Relaxed crystal structures

GeAs (P3m1), relaxed in r2SCAN+D4:
{"group": "P3m1", "cell": {"a": 3.87, "c": 7.088}, "sites": [["As", "1a", 0, 0, 0], ["Ge", "1b", "1/3", "2/3", 0.1513], ["As", "1b", "1/3", "2/3", 0.4957], ["Ge", "1c", "2/3", "1/3", 0.6594]]}

GaGe2As3 (R3m), relaxed in r2SCAN+D4:
{"group": "R3m", "cell": {"a": 3.935, "c": 30.648}, "sites": [["As", "3a", 0, 0, 0], ["Ge", "3a", 0, 0, 0.7003], ["As", "3a", 0, 0, 0.7799], ["Ga", "3a", 0, 0, 0.4744], ["As", "3a", 0, 0, 0.5535], ["Ge", "3a", 0, 0, 0.2571]]}

GeAs (P3m1), relaxed in r2SCAN+D4:
{"group": "P3m1", "cell": {"a": 3.794, "c": 15.177}, "sites": [["As", "1a", 0, 0, 0], ["Ge", "1b", "1/3", "2/3", 0.0733], ["As", "1b", "1/3", "2/3", 0.2346], ["Ge", "1c", "2/3", "1/3", 0.3137], ["As", "1c", "2/3", "1/3", 0.5276], ["Ge", "1a", 0, 0, 0.6017], ["As", "1b", "1/3", "2/3", 0.7644], ["Ge", "1c", "2/3", "1/3", 0.8395]]}

GeAs (P63mc), relaxed in r2SCAN+D4:
{"group": "P6_3mc", "cell": {"a": 3.835, "c": 14.489}, "sites": [["As", "2b", "1/3", "2/3", 0], ["Ge", "2a", 0, 0, 0.0751], ["As", "2a", 0, 0, 0.2446], ["Ge", "2b", "1/3", "2/3", 0.3255]]}

GeAs (P63mc), relaxed in r2SCAN+D4:
{"group": "P6_3mc", "cell": {"a": 3.816, "c": 15.153}, "sites": [["As", "2b", "1/3", "2/3", 0], ["Ge", "2b", "1/3", "2/3", 0.5721], ["As", "2b", "1/3", "2/3", 0.7322], ["Ge", "2a", 0, 0, 0.311]]}
